Relaxed structures from a DFT study of these cases:
- tricarbonyl(trimethylenemethane)ruthenium adsorbed on a full inhibitor layer of thiophene (bound by thiophene → C4H3S* + ½ H2; 3.9 per nm²) on bare TiN(100)
- the reaction Ru(tmm)(CO)3 → Ru(tmm)(CO)2* + CO* (Ru(tmm)(CO)3 = tricarbonyl(trimethylenemethane)ruthenium) at a full inhibitor layer of thiophene (bound by thiophene → C4H3S* + ½ H2; 3.9 per nm²) on bare TiN(100)
- the reaction [C4H3S]* + Ru(tmm)(CO)3 → [C4H3S]Ru(tmm)(CO)2* + CO (Ru(tmm)(CO)3 = tricarbonyl(trimethylenemethane)ruthenium) at a full inhibitor layer of thiophene (bound by thiophene → C4H3S* + ½ H2; 3.9 per nm²) on bare TiN(100)
- tricarbonyl(trimethylenemethane)ruthenium adsorbed on a full inhibitor layer of thiophene (bound by thiophene → C4H3S* + ½ H2; 3.9 per nm²), less one molecule per cell, on bare TiN(100)
- the reaction [C4H3S]* + Ru(tmm)(CO)3 → [C4H3S]Ru(tmm)(CO)2* + CO (Ru(tmm)(CO)3 = tricarbonyl(trimethylenemethane)ruthenium) at a full inhibitor layer of thiophene (bound by thiophene → C4H3S* + ½ H2; 3.9 per nm²), less one molecule per cell, on bare TiN(100)
- the reaction Ru(tmm)(CO)3 → Ru(tmm)(CO)2* + CO* (Ru(tmm)(CO)3 = tricarbonyl(trimethylenemethane)ruthenium) at a full inhibitor layer of thiophene (bound by thiophene → C4H3S* + ½ H2; 3.9 per nm²), less one molecule per cell, on bare TiN(100)

They can include metastable forms and reference structures, such as a clean host or a free molecule. Learned potentials proposed many of the starting structures, and made any amorphous part.

A slab (C35H27N80O3RuS7Ti80), relaxed in r2SCAN+rVV10 with the first 80 atoms held:
233
Lattice="13.3585 0 0 0 13.3585 0 0 0 30" pbc="T T F"
N 0 0 6
N 6.679 0 6
Ti 4.676 0.668 6
Ti 11.355 0.668 6
N 2.672 1.336 6
N 9.351 1.336 6
Ti 0.668 2.004 6
Ti 7.347 2.004 6
N 5.343 2.672 6
N 12.023 2.672 6
Ti 3.34 3.34 6
Ti 10.019 3.34 6
N 1.336 4.008 6
N 8.015 4.008 6
Ti 6.011 4.676 6
Ti 12.691 4.676 6
N 4.008 5.343 6
N 10.687 5.343 6
Ti 2.004 6.011 6
Ti 8.683 6.011 6
N 0 6.679 6
N 6.679 6.679 6
Ti 4.676 7.347 6
Ti 11.355 7.347 6
N 2.672 8.015 6
N 9.351 8.015 6
Ti 0.668 8.683 6
Ti 7.347 8.683 6
N 5.343 9.351 6
N 12.023 9.351 6
Ti 3.34 10.019 6
Ti 10.019 10.019 6
N 1.336 10.687 6
N 8.015 10.687 6
Ti 6.011 11.355 6
Ti 12.691 11.355 6
N 4.008 12.023 6
N 10.687 12.023 6
Ti 2.004 12.691 6
Ti 8.683 12.691 6
Ti 0 0 8.112
Ti 6.679 0 8.112
N 4.676 0.668 8.112
N 11.355 0.668 8.112
Ti 2.672 1.336 8.112
Ti 9.351 1.336 8.112
N 0.668 2.004 8.112
N 7.347 2.004 8.112
Ti 5.343 2.672 8.112
Ti 12.023 2.672 8.112
N 3.34 3.34 8.112
N 10.019 3.34 8.112
Ti 1.336 4.008 8.112
Ti 8.015 4.008 8.112
N 6.011 4.676 8.112
N 12.691 4.676 8.112
Ti 4.008 5.343 8.112
Ti 10.687 5.343 8.112
N 2.004 6.011 8.112
N 8.683 6.011 8.112
Ti 0 6.679 8.112
Ti 6.679 6.679 8.112
N 4.676 7.347 8.112
N 11.355 7.347 8.112
Ti 2.672 8.015 8.112
Ti 9.351 8.015 8.112
N 0.668 8.683 8.112
N 7.347 8.683 8.112
Ti 5.343 9.351 8.112
Ti 12.023 9.351 8.112
N 3.34 10.019 8.112
N 10.019 10.019 8.112
Ti 1.336 10.687 8.112
Ti 8.015 10.687 8.112
N 6.011 11.355 8.112
N 12.691 11.355 8.112
Ti 4.008 12.023 8.112
Ti 10.687 12.023 8.112
N 2.004 12.691 8.112
N 8.683 12.691 8.112
N 6.679 -0.001 10.243
Ti 4.677 0.69 10.215
N 2.669 1.336 10.246
Ti 0.661 1.99 10.25
Ti 7.348 2.022 10.235
N 5.346 2.675 10.245
Ti 3.348 3.326 10.232
Ti 10.008 3.299 10.247
N 1.343 4.003 10.236
N 8.022 4.011 10.247
Ti 6.024 4.668 10.227
Ti 12.704 4.679 10.239
N 4.014 5.349 10.245
N 10.681 5.338 10.248
Ti 1.989 6.023 10.198
Ti 8.655 6.024 10.235
N 0 6.678 10.246
Ti 4.716 7.364 10.236
Ti 11.375 7.365 10.213
N 9.348 8.016 10.248
Ti 0.633 8.685 10.232
Ti 7.322 8.673 10.237
N 5.339 9.351 10.242
Ti 3.346 10.002 10.23
Ti 10.026 10.007 10.236
N 1.335 10.685 10.249
Ti 6.009 11.322 10.217
Ti 12.687 11.355 10.245
N 4 12.024 10.242
Ti 1.974 12.707 10.23
Ti 8.697 12.726 10.231
Ti 11.373 0.673 10.254
N 9.356 1.335 10.252
N 12.024 2.676 10.264
N 6.679 6.674 10.255
N 2.671 8.016 10.252
N 12.015 9.36 10.253
N 8.019 10.689 10.253
N 10.686 12.024 10.257
N 13.353 13.355 10.26
Ti 6.674 0.018 12.236
Ti 10.689 5.331 12.23
Ti 4.025 5.353 12.244
N 2.055 6.016 12.199
Ti 4.018 12.008 12.23
N 4.675 0.632 12.275
Ti 2.681 1.336 12.301
Ti 12.031 2.677 12.321
N 3.343 3.36 12.322
Ti 1.346 4.024 12.273
Ti 8.011 3.994 12.3
N 5.994 4.662 12.306
N 12.69 4.684 12.349
N 8.705 6.011 12.307
N 11.365 7.325 12.288
Ti 2.653 8.006 12.267
Ti 9.357 8.02 12.289
N 0.658 8.693 12.344
N 7.349 8.683 12.343
N 9.988 10.037 12.313
Ti 1.333 10.687 12.282
Ti 7.989 10.69 12.275
N 12.673 11.333 12.342
N 6.006 11.389 12.293
Ti 10.682 12.015 12.276
N 2.021 12.694 12.3
N 8.67 12.682 12.315
N 11.376 0.661 12.356
N 0.678 2.015 12.378
N 7.337 2.004 12.357
Ti 5.336 2.692 12.445
N 10.019 3.345 12.388
Ti 13.329 6.682 12.397
N 4.671 7.342 12.378
Ti 5.308 9.335 12.441
N 3.325 10.017 12.363
Ti 0.01 0.015 12.478
Ti 9.348 1.34 12.466
Ti 6.703 6.704 12.473
Ti 12.031 9.345 12.469
C 4.991 2.25 14.525
C 0.761 6.506 14.451
C 5.511 9.691 14.544
C 9.37 1.026 14.594
C 6.941 6.318 14.595
C 11.512 9.081 14.556
C 0.287 12.991 14.609
O 12.144 2.941 14.716
S 1.403 4.939 14.801
S 10.33 7.82 14.844
S 3.318 1.918 14.904
S 7.879 4.886 14.88
H 1.481 8.494 14.917
S 1.471 11.754 14.915
C 1.675 7.425 14.953
S 7.139 9.976 15.042
S 9.481 12.742 15.124
C 5.752 1.542 15.43
H 6.838 1.556 15.406
C 2.912 5.501 15.431
C 2.867 6.87 15.502
H 3.606 9.992 15.521
C 4.686 10.066 15.585
C 9.39 1.82 15.723
H 9.367 2.902 15.669
C 11.512 9.881 15.672
H 12.132 10.763 15.749
C 12.272 3.207 15.833
H 3.657 4.827 15.83
C 6.279 6.589 15.772
C 13.04 13.26 15.82
H 12.225 0.608 15.916
H 3.662 7.466 15.926
H 5.663 7.472 15.88
C 3.667 0.827 16.193
C 5.017 0.764 16.374
H 12.152 6.267 16.413
C 9.839 8.413 16.383
C 7.282 4.602 16.469
C 6.715 10.623 16.576
C 1.111 11.583 16.586
C 10.6 9.498 16.706
C 5.357 10.57 16.735
H 2.878 0.371 16.771
C 6.469 5.642 16.82
C 9.575 13.125 16.791
C 0.153 12.498 16.93
C 9.474 1.123 16.956
H 10.062 5.084 16.984
H 9.085 7.904 16.965
H 7.597 3.755 17.056
H 5.483 0.173 17.153
H 1.64 10.887 17.219
H 7.464 10.949 17.281
C 12.553 5.942 17.365
H 9.667 12.363 17.549
H 0.147 6.374 17.648
H 4.855 10.882 17.644
Ru 12.482 3.712 17.663
H 10.529 10.004 17.662
C 1.018 3.461 17.793
H 6.018 5.727 17.802
H 9.456 1.602 17.927
O 2.148 3.361 17.933
C 10.519 4.775 17.916
H 13.144 12.615 17.941
C 11.665 5.489 18.385
C 12.069 2.062 18.536
H 9.857 4.315 18.641
O 11.861 1.126 19.162
C 12.3 4.923 19.536
H 13.237 5.347 19.876
H 11.684 4.458 20.296

A slab (C35H27N80O3RuS7Ti80), relaxed in r2SCAN+rVV10 with the first 80 atoms held:
233
Lattice="13.3585 0 0 0 13.3585 0 0 0 30" pbc="T T F"
N 0 0 6
N 6.679 0 6
Ti 4.676 0.668 6
Ti 11.355 0.668 6
N 2.672 1.336 6
N 9.351 1.336 6
Ti 0.668 2.004 6
Ti 7.347 2.004 6
N 5.343 2.672 6
N 12.023 2.672 6
Ti 3.34 3.34 6
Ti 10.019 3.34 6
N 1.336 4.008 6
N 8.015 4.008 6
Ti 6.011 4.676 6
Ti 12.691 4.676 6
N 4.008 5.343 6
N 10.687 5.343 6
Ti 2.004 6.011 6
Ti 8.683 6.011 6
N 0 6.679 6
N 6.679 6.679 6
Ti 4.676 7.347 6
Ti 11.355 7.347 6
N 2.672 8.015 6
N 9.351 8.015 6
Ti 0.668 8.683 6
Ti 7.347 8.683 6
N 5.343 9.351 6
N 12.023 9.351 6
Ti 3.34 10.019 6
Ti 10.019 10.019 6
N 1.336 10.687 6
N 8.015 10.687 6
Ti 6.011 11.355 6
Ti 12.691 11.355 6
N 4.008 12.023 6
N 10.687 12.023 6
Ti 2.004 12.691 6
Ti 8.683 12.691 6
Ti 0 0 8.112
Ti 6.679 0 8.112
N 4.676 0.668 8.112
N 11.355 0.668 8.112
Ti 2.672 1.336 8.112
Ti 9.351 1.336 8.112
N 0.668 2.004 8.112
N 7.347 2.004 8.112
Ti 5.343 2.672 8.112
Ti 12.023 2.672 8.112
N 3.34 3.34 8.112
N 10.019 3.34 8.112
Ti 1.336 4.008 8.112
Ti 8.015 4.008 8.112
N 6.011 4.676 8.112
N 12.691 4.676 8.112
Ti 4.008 5.343 8.112
Ti 10.687 5.343 8.112
N 2.004 6.011 8.112
N 8.683 6.011 8.112
Ti 0 6.679 8.112
Ti 6.679 6.679 8.112
N 4.676 7.347 8.112
N 11.355 7.347 8.112
Ti 2.672 8.015 8.112
Ti 9.351 8.015 8.112
N 0.668 8.683 8.112
N 7.347 8.683 8.112
Ti 5.343 9.351 8.112
Ti 12.023 9.351 8.112
N 3.34 10.019 8.112
N 10.019 10.019 8.112
Ti 1.336 10.687 8.112
Ti 8.015 10.687 8.112
N 6.011 11.355 8.112
N 12.691 11.355 8.112
Ti 4.008 12.023 8.112
Ti 10.687 12.023 8.112
N 2.004 12.691 8.112
N 8.683 12.691 8.112
N 6.679 -0.001 10.243
Ti 4.676 0.69 10.215
N 2.669 1.337 10.245
Ti 7.348 2.023 10.235
N 5.346 2.675 10.245
Ti 3.349 3.326 10.232
Ti 10.008 3.299 10.247
N 1.343 4.003 10.237
N 8.022 4.011 10.247
Ti 6.024 4.668 10.227
Ti 12.703 4.68 10.239
N 4.014 5.349 10.245
N 10.681 5.339 10.248
Ti 1.99 6.024 10.198
Ti 8.655 6.024 10.235
N 0 6.678 10.247
Ti 4.715 7.363 10.235
Ti 11.375 7.366 10.214
N 9.348 8.016 10.247
Ti 0.633 8.685 10.232
Ti 7.323 8.673 10.238
N 5.339 9.351 10.243
Ti 3.346 10.001 10.23
Ti 10.026 10.01 10.237
N 1.335 10.685 10.248
Ti 6.01 11.323 10.216
Ti 12.686 11.356 10.247
N 4 12.023 10.242
Ti 1.974 12.708 10.229
Ti 8.698 12.724 10.232
Ti 11.373 0.673 10.256
N 9.356 1.335 10.253
Ti 0.661 1.99 10.25
N 12.024 2.676 10.265
N 6.679 6.674 10.254
N 2.67 8.016 10.252
N 12.015 9.36 10.254
N 8.019 10.689 10.253
N 10.686 12.025 10.258
N 13.353 13.355 10.261
Ti 6.673 0.018 12.235
Ti 10.689 5.331 12.23
Ti 4.026 5.352 12.243
N 2.055 6.015 12.197
Ti 4.018 12.009 12.229
N 4.675 0.633 12.277
Ti 2.68 1.337 12.3
Ti 12.03 2.677 12.321
N 3.342 3.36 12.32
Ti 1.345 4.025 12.273
Ti 8.011 3.995 12.299
N 5.995 4.663 12.307
N 8.704 6.011 12.307
N 11.364 7.326 12.289
Ti 2.652 8.004 12.27
Ti 9.356 8.021 12.288
N 0.657 8.693 12.342
N 7.349 8.682 12.34
N 9.989 10.036 12.315
Ti 1.333 10.686 12.281
Ti 7.989 10.691 12.28
N 12.674 11.334 12.345
N 6.005 11.39 12.289
Ti 10.683 12.016 12.281
N 2.022 12.694 12.296
N 8.667 12.683 12.313
N 11.377 0.662 12.354
N 0.677 2.016 12.378
N 7.336 2.004 12.36
Ti 5.336 2.69 12.445
N 10.019 3.345 12.387
N 12.69 4.685 12.351
Ti 13.33 6.684 12.397
N 4.671 7.342 12.378
Ti 5.308 9.333 12.439
N 3.325 10.017 12.363
Ti 0.012 0.014 12.48
Ti 9.344 1.341 12.465
Ti 6.702 6.703 12.474
Ti 12.029 9.346 12.472
C 0.776 6.517 14.445
C 4.98 2.265 14.528
C 5.532 9.701 14.54
C 9.383 1.007 14.593
C 6.945 6.325 14.595
C 11.519 9.075 14.561
C 0.31 12.992 14.612
O 12.132 2.948 14.721
S 1.407 4.946 14.803
S 10.324 7.826 14.84
S 3.305 1.93 14.898
S 7.876 4.89 14.89
C 1.693 7.432 14.949
H 1.504 8.503 14.913
S 1.491 11.748 14.908
S 7.166 10.018 15.006
S 9.591 12.718 15.077
H 6.821 1.597 15.437
C 2.917 5.503 15.438
C 5.736 1.581 15.454
C 2.878 6.871 15.506
H 3.64 10.014 15.535
C 4.72 10.101 15.581
C 9.381 1.771 15.742
H 9.301 2.851 15.717
C 11.538 9.857 15.69
C 12.262 3.218 15.837
H 3.657 4.827 15.843
C 6.294 6.615 15.775
H 12.175 10.727 15.778
C 13.078 13.266 15.828
H 12.271 0.62 15.933
H 3.674 7.464 15.935
H 5.684 7.502 15.877
C 3.648 0.866 16.21
C 4.997 0.815 16.406
H 12.139 6.277 16.393
C 9.848 8.403 16.39
C 7.291 4.63 16.487
C 6.757 10.719 16.522
C 1.142 11.577 16.582
C 10.629 9.47 16.725
C 5.403 10.653 16.703
H 2.855 0.414 16.788
C 6.485 5.679 16.832
C 9.704 13.062 16.753
C 0.193 12.497 16.933
C 9.53 1.048 16.954
H 10.054 5.097 16.991
H 9.091 7.895 16.969
H 7.604 3.788 17.083
H 5.458 0.245 17.202
H 1.67 10.876 17.21
H 7.513 11.081 17.201
C 12.548 5.961 17.344
H 9.854 12.286 17.487
H 0.145 6.395 17.614
H 4.909 10.989 17.607
Ru 12.48 3.734 17.662
H 10.572 9.959 17.691
C 1.018 3.488 17.788
H 6.043 5.779 17.817
H 9.501 1.499 17.937
O 2.147 3.384 17.933
C 10.519 4.797 17.923
H 13.193 12.616 17.948
C 11.669 5.517 18.375
C 12.082 2.087 18.547
H 9.865 4.342 18.657
O 11.893 1.15 19.179
C 12.314 4.961 19.525
H 13.254 5.389 19.852
H 11.705 4.502 20.295

A slab (C35H27N80O3RuS7Ti80), relaxed in r2SCAN+rVV10 with the first 80 atoms held:
233
Lattice="13.3585 0 0 0 13.3585 0 0 0 30" pbc="T T F"
N 0 0 6
N 6.679 0 6
Ti 4.676 0.668 6
Ti 11.355 0.668 6
N 2.672 1.336 6
N 9.351 1.336 6
Ti 0.668 2.004 6
Ti 7.347 2.004 6
N 5.343 2.672 6
N 12.023 2.672 6
Ti 3.34 3.34 6
Ti 10.019 3.34 6
N 1.336 4.008 6
N 8.015 4.008 6
Ti 6.011 4.676 6
Ti 12.691 4.676 6
N 4.008 5.343 6
N 10.687 5.343 6
Ti 2.004 6.011 6
Ti 8.683 6.011 6
N 0 6.679 6
N 6.679 6.679 6
Ti 4.676 7.347 6
Ti 11.355 7.347 6
N 2.672 8.015 6
N 9.351 8.015 6
Ti 0.668 8.683 6
Ti 7.347 8.683 6
N 5.343 9.351 6
N 12.023 9.351 6
Ti 3.34 10.019 6
Ti 10.019 10.019 6
N 1.336 10.687 6
N 8.015 10.687 6
Ti 6.011 11.355 6
Ti 12.691 11.355 6
N 4.008 12.023 6
N 10.687 12.023 6
Ti 2.004 12.691 6
Ti 8.683 12.691 6
Ti 0 0 8.112
Ti 6.679 0 8.112
N 4.676 0.668 8.112
N 11.355 0.668 8.112
Ti 2.672 1.336 8.112
Ti 9.351 1.336 8.112
N 0.668 2.004 8.112
N 7.347 2.004 8.112
Ti 5.343 2.672 8.112
Ti 12.023 2.672 8.112
N 3.34 3.34 8.112
N 10.019 3.34 8.112
Ti 1.336 4.008 8.112
Ti 8.015 4.008 8.112
N 6.011 4.676 8.112
N 12.691 4.676 8.112
Ti 4.008 5.343 8.112
Ti 10.687 5.343 8.112
N 2.004 6.011 8.112
N 8.683 6.011 8.112
Ti 0 6.679 8.112
Ti 6.679 6.679 8.112
N 4.676 7.347 8.112
N 11.355 7.347 8.112
Ti 2.672 8.015 8.112
Ti 9.351 8.015 8.112
N 0.668 8.683 8.112
N 7.347 8.683 8.112
Ti 5.343 9.351 8.112
Ti 12.023 9.351 8.112
N 3.34 10.019 8.112
N 10.019 10.019 8.112
Ti 1.336 10.687 8.112
Ti 8.015 10.687 8.112
N 6.011 11.355 8.112
N 12.691 11.355 8.112
Ti 4.008 12.023 8.112
Ti 10.687 12.023 8.112
N 2.004 12.691 8.112
N 8.683 12.691 8.112
Ti 4.679 0.694 10.218
Ti 11.369 0.664 10.249
N 2.667 1.338 10.245
N 9.357 1.34 10.247
Ti 7.348 2.014 10.22
N 5.349 2.676 10.239
Ti 3.354 3.325 10.225
N 1.335 4.004 10.246
Ti 6.017 4.67 10.223
N 4.009 5.347 10.244
N 10.679 5.345 10.229
Ti 1.981 6.012 10.213
N 6.683 6.67 10.246
Ti 4.714 7.362 10.228
N 2.668 8.013 10.249
Ti 0.623 8.685 10.232
Ti 7.316 8.663 10.231
N 5.34 9.35 10.238
Ti 3.354 10.005 10.224
Ti 10.043 10.005 10.238
N 1.335 10.683 10.247
N 8.019 10.68 10.248
Ti 6.003 11.326 10.216
Ti 12.684 11.365 10.248
N 4.001 12.028 10.24
Ti 1.976 12.704 10.223
Ti 8.702 12.711 10.213
N 6.68 13.355 10.24
N 13.356 0 10.264
Ti 0.657 1.998 10.252
N 12.026 2.676 10.261
Ti 10.035 3.335 10.258
N 8.026 4.013 10.26
Ti 12.675 4.694 10.265
Ti 8.683 6.026 10.262
N -0.001 6.679 10.252
Ti 11.367 7.339 10.256
N 9.349 8.016 10.256
N 12.018 9.358 10.251
N 10.687 12.022 10.253
Ti 6.691 0.003 12.235
Ti 4.024 5.331 12.234
Ti 2.663 8.005 12.242
Ti 7.991 10.69 12.249
Ti 4.018 12.014 12.231
N 4.685 0.652 12.291
N 11.37 0.657 12.34
Ti 2.676 1.353 12.285
N 7.349 2.007 12.347
Ti 12.034 2.641 12.33
N 3.335 3.359 12.312
Ti 1.342 4.028 12.294
Ti 8.009 4.012 12.266
N 6.005 4.648 12.317
N 12.711 4.669 12.34
N 2.05 6.018 12.252
N 11.364 7.37 12.316
Ti 9.338 8.024 12.297
N 7.34 8.686 12.344
N 3.327 10.017 12.338
N 9.99 10.04 12.303
Ti 1.34 10.678 12.276
N 6.015 11.382 12.303
N 12.689 11.352 12.346
Ti 10.675 12.024 12.309
N 2.026 12.696 12.271
N 8.652 12.655 12.254
Ti 9.339 1.367 12.427
N 0.682 2.006 12.374
N 10.006 3.323 12.373
Ti 10.7 5.346 12.352
N 8.668 6.016 12.367
Ti 13.34 6.701 12.436
N 4.659 7.34 12.357
N 0.669 8.692 12.369
Ti 5.311 9.355 12.45
Ti 5.357 2.663 12.454
Ti 6.678 6.678 12.482
Ti 12.031 9.367 12.487
Ti 0.042 13.351 12.506
C 9.205 0.785 14.481
O 11.987 2.506 14.53
C 10.889 5.422 14.504
C 0.535 6.425 14.509
C 4.996 2.437 14.562
C 6.58 6.431 14.594
C 11.62 9.302 14.604
C 5.359 9.663 14.552
C 0.498 13.002 14.65
S 3.737 1.295 14.913
S 1.052 4.806 14.881
S 10.187 8.393 14.89
S 1.707 11.765 14.853
S 10.298 12.869 14.928
H 4.591 7.052 15.152
S 6.926 9.932 15.205
C 8.136 0.734 15.35
H 7.304 1.428 15.292
C 1.25 7.272 15.332
H 1.091 8.346 15.316
H 3.382 9.62 15.43
S 7.908 5.811 15.501
C 5.541 6.652 15.477
C 11.629 2.749 15.613
O 11.049 5.347 15.638
C 4.445 9.773 15.583
C 5.288 3.094 15.737
H 6.053 3.856 15.804
C 12.043 9.769 15.834
C 0.085 13.331 15.927
C 2.265 5.283 16.01
H 12.921 10.388 15.954
H 12.685 0.714 16.128
C 2.203 6.636 16.182
C 9.311 12.273 16.209
C 8.209 13.068 16.337
H 2.872 4.554 16.525
C 3.564 1.752 16.562
C 10.143 8.627 16.586
C 1.586 11.664 16.562
C 5.83 6.368 16.834
C 6.374 10.198 16.806
H 9.628 11.432 16.807
C 4.51 2.694 16.863
H 2.828 7.169 16.89
C 11.235 9.378 16.939
C 5.012 10.056 16.854
C 7.101 5.889 17.013
C 0.691 12.604 16.99
H 2.206 10.999 17.141
H 7.46 12.93 17.107
H 2.865 1.247 17.212
Ru 11.143 3.599 17.197
H 9.367 8.194 17.199
C 9.307 3.149 17.32
O 8.239 2.823 17.586
H 7.057 10.403 17.616
H 0.589 3.298 17.707
H 5.133 6.515 17.651
H 0.129 5.078 17.83
H 4.447 10.144 17.775
H 4.66 3.086 17.862
H 7.583 5.58 17.927
C 13.211 4.042 17.987
H 11.453 9.647 17.966
H 0.476 12.777 18.039
H 12.441 1.584 18.553
C 11.735 2.357 18.831
C 12.224 3.716 18.954
H 11.422 5.729 19.05
C 11.188 4.676 19.159
H 10.92 2.036 19.469
H 10.37 4.43 19.825

A slab (C35H27N80O3RuS7Ti80), relaxed in r2SCAN+rVV10 with the first 80 atoms held:
233
Lattice="13.3585 0 0 0 13.3585 0 0 0 30" pbc="T T F"
N 0 0 6
N 6.679 0 6
Ti 4.676 0.668 6
Ti 11.355 0.668 6
N 2.672 1.336 6
N 9.351 1.336 6
Ti 0.668 2.004 6
Ti 7.347 2.004 6
N 5.343 2.672 6
N 12.023 2.672 6
Ti 3.34 3.34 6
Ti 10.019 3.34 6
N 1.336 4.008 6
N 8.015 4.008 6
Ti 6.011 4.676 6
Ti 12.691 4.676 6
N 4.008 5.343 6
N 10.687 5.343 6
Ti 2.004 6.011 6
Ti 8.683 6.011 6
N 0 6.679 6
N 6.679 6.679 6
Ti 4.676 7.347 6
Ti 11.355 7.347 6
N 2.672 8.015 6
N 9.351 8.015 6
Ti 0.668 8.683 6
Ti 7.347 8.683 6
N 5.343 9.351 6
N 12.023 9.351 6
Ti 3.34 10.019 6
Ti 10.019 10.019 6
N 1.336 10.687 6
N 8.015 10.687 6
Ti 6.011 11.355 6
Ti 12.691 11.355 6
N 4.008 12.023 6
N 10.687 12.023 6
Ti 2.004 12.691 6
Ti 8.683 12.691 6
Ti 0 0 8.112
Ti 6.679 0 8.112
N 4.676 0.668 8.112
N 11.355 0.668 8.112
Ti 2.672 1.336 8.112
Ti 9.351 1.336 8.112
N 0.668 2.004 8.112
N 7.347 2.004 8.112
Ti 5.343 2.672 8.112
Ti 12.023 2.672 8.112
N 3.34 3.34 8.112
N 10.019 3.34 8.112
Ti 1.336 4.008 8.112
Ti 8.015 4.008 8.112
N 6.011 4.676 8.112
N 12.691 4.676 8.112
Ti 4.008 5.343 8.112
Ti 10.687 5.343 8.112
N 2.004 6.011 8.112
N 8.683 6.011 8.112
Ti 0 6.679 8.112
Ti 6.679 6.679 8.112
N 4.676 7.347 8.112
N 11.355 7.347 8.112
Ti 2.672 8.015 8.112
Ti 9.351 8.015 8.112
N 0.668 8.683 8.112
N 7.347 8.683 8.112
Ti 5.343 9.351 8.112
Ti 12.023 9.351 8.112
N 3.34 10.019 8.112
N 10.019 10.019 8.112
Ti 1.336 10.687 8.112
Ti 8.015 10.687 8.112
N 6.011 11.355 8.112
N 12.691 11.355 8.112
Ti 4.008 12.023 8.112
Ti 10.687 12.023 8.112
N 2.004 12.691 8.112
N 8.683 12.691 8.112
N 6.682 -0.001 10.238
Ti 4.68 0.697 10.214
N 2.668 1.337 10.239
Ti 0.659 1.993 10.244
Ti 7.349 2.022 10.232
Ti 3.36 3.327 10.23
N 1.337 4.004 10.235
Ti 6.021 4.672 10.242
N 4.015 5.347 10.249
N 10.679 5.341 10.231
Ti 1.991 6.015 10.201
Ti 11.36 7.339 10.247
Ti 4.71 7.363 10.24
Ti 0.623 8.689 10.236
Ti 7.317 8.66 10.237
N 5.34 9.349 10.244
Ti 3.351 9.999 10.227
Ti 10.045 10.005 10.235
N 1.334 10.683 10.245
N 8.02 10.681 10.244
Ti 6.003 11.324 10.213
Ti 12.682 11.366 10.246
N 4 12.026 10.237
N 10.686 12.024 10.249
Ti 1.975 12.702 10.224
Ti 8.704 12.716 10.214
N 13.354 -0.001 10.263
Ti 11.368 0.668 10.254
N 9.356 1.342 10.252
N 5.351 2.678 10.252
N 12.024 2.676 10.262
Ti 10.026 3.333 10.265
N 8.024 4.013 10.261
Ti 12.674 4.69 10.262
Ti 8.681 6.017 10.264
N -0.001 6.679 10.254
N 6.682 6.67 10.255
N 2.667 8.014 10.251
N 9.347 8.014 10.254
N 12.018 9.356 10.252
Ti 6.692 0.003 12.229
N 2.056 6.009 12.2
Ti 7.993 10.69 12.241
Ti 4.017 12.012 12.226
N 4.688 0.649 12.275
N 11.372 0.661 12.347
Ti 2.67 1.35 12.283
Ti 12.039 2.646 12.329
N 3.338 3.355 12.318
Ti 1.336 4.024 12.274
Ti 8.009 4.008 12.299
N 6 4.655 12.341
N 12.713 4.673 12.344
Ti 4.024 5.333 12.254
N 8.678 6.016 12.322
N 11.365 7.362 12.312
Ti 2.66 7.999 12.264
Ti 9.347 8.015 12.3
N 3.319 10.016 12.336
N 9.997 10.036 12.304
Ti 1.335 10.677 12.279
N 6.015 11.385 12.285
N 12.682 11.352 12.337
Ti 10.678 12.025 12.303
N 2.024 12.694 12.277
N 8.652 12.663 12.259
Ti 9.34 1.364 12.446
N 0.683 2.006 12.368
N 7.346 2.002 12.364
N 10.011 3.324 12.381
Ti 10.708 5.348 12.354
Ti 13.33 6.706 12.404
N 4.665 7.347 12.383
N 0.655 8.696 12.362
N 7.339 8.694 12.355
Ti 5.35 2.652 12.483
Ti 6.68 6.707 12.494
Ti 5.306 9.365 12.455
Ti 12.017 9.368 12.497
Ti 0.039 13.355 12.502
C 0.765 6.471 14.445
C 9.261 0.809 14.521
C 10.898 5.482 14.52
C 4.935 2.314 14.609
O 12.135 2.573 14.552
C 6.911 6.419 14.622
C 11.568 9.224 14.617
C 5.308 9.825 14.552
C 0.438 12.967 14.649
S 3.637 1.171 14.807
S 1.296 4.855 14.783
S 1.59 11.677 14.842
C 1.755 7.315 14.93
H 1.644 8.396 14.878
S 9.912 8.764 14.863
S 10.319 12.844 14.888
S 7.895 5.055 15.033
S 6.813 10.383 15.169
C 2.848 5.312 15.388
C 8.301 0.848 15.51
H 7.503 1.582 15.521
C 2.915 6.676 15.456
H 3.368 9.543 15.467
O 11.124 5.481 15.644
C 4.402 9.838 15.597
C 12.027 2.908 15.661
C 5.121 2.897 15.845
H 3.546 4.584 15.771
C 6.44 6.941 15.812
H 5.821 7.825 15.845
C 12.188 9.098 15.841
H 3.773 7.199 15.856
C 13.323 13.232 15.919
H 5.868 3.658 16.022
H 13.23 9.348 15.993
H 12.587 0.636 16.127
C 9.456 12.329 16.286
C 3.299 1.563 16.445
C 10.085 8.331 16.513
C 1.352 11.462 16.529
C 8.428 13.2 16.513
C 7.634 5.162 16.727
C 4.93 10.252 16.848
C 6.255 10.592 16.776
C 4.228 2.468 16.874
C 11.367 8.616 16.901
H 9.797 11.493 16.879
H 2.531 1.043 16.998
C 6.841 6.248 16.984
C 0.468 12.407 16.965
H 9.25 7.962 17.09
H 1.91 10.738 17.101
Ru 11.703 3.764 17.288
H 8.061 4.46 17.422
H 7.781 13.145 17.379
H 1.21 3.986 17.512
H 6.907 10.932 17.565
C 10.049 2.962 17.677
H 0.456 5.663 17.663
H 4.361 10.301 17.769
H 4.275 2.825 17.897
C 0.388 4.597 17.858
H 11.712 8.498 17.922
H 6.56 6.547 17.987
H 0.188 12.519 18.006
O 9.142 2.409 18.118
H 0.147 2.057 18.465
C 12.702 2.687 18.831
C 12.937 4.117 18.917
H 11.778 5.939 19.11
C 11.767 4.862 19.24
H 12.039 2.223 19.553
H 11.085 4.475 19.987
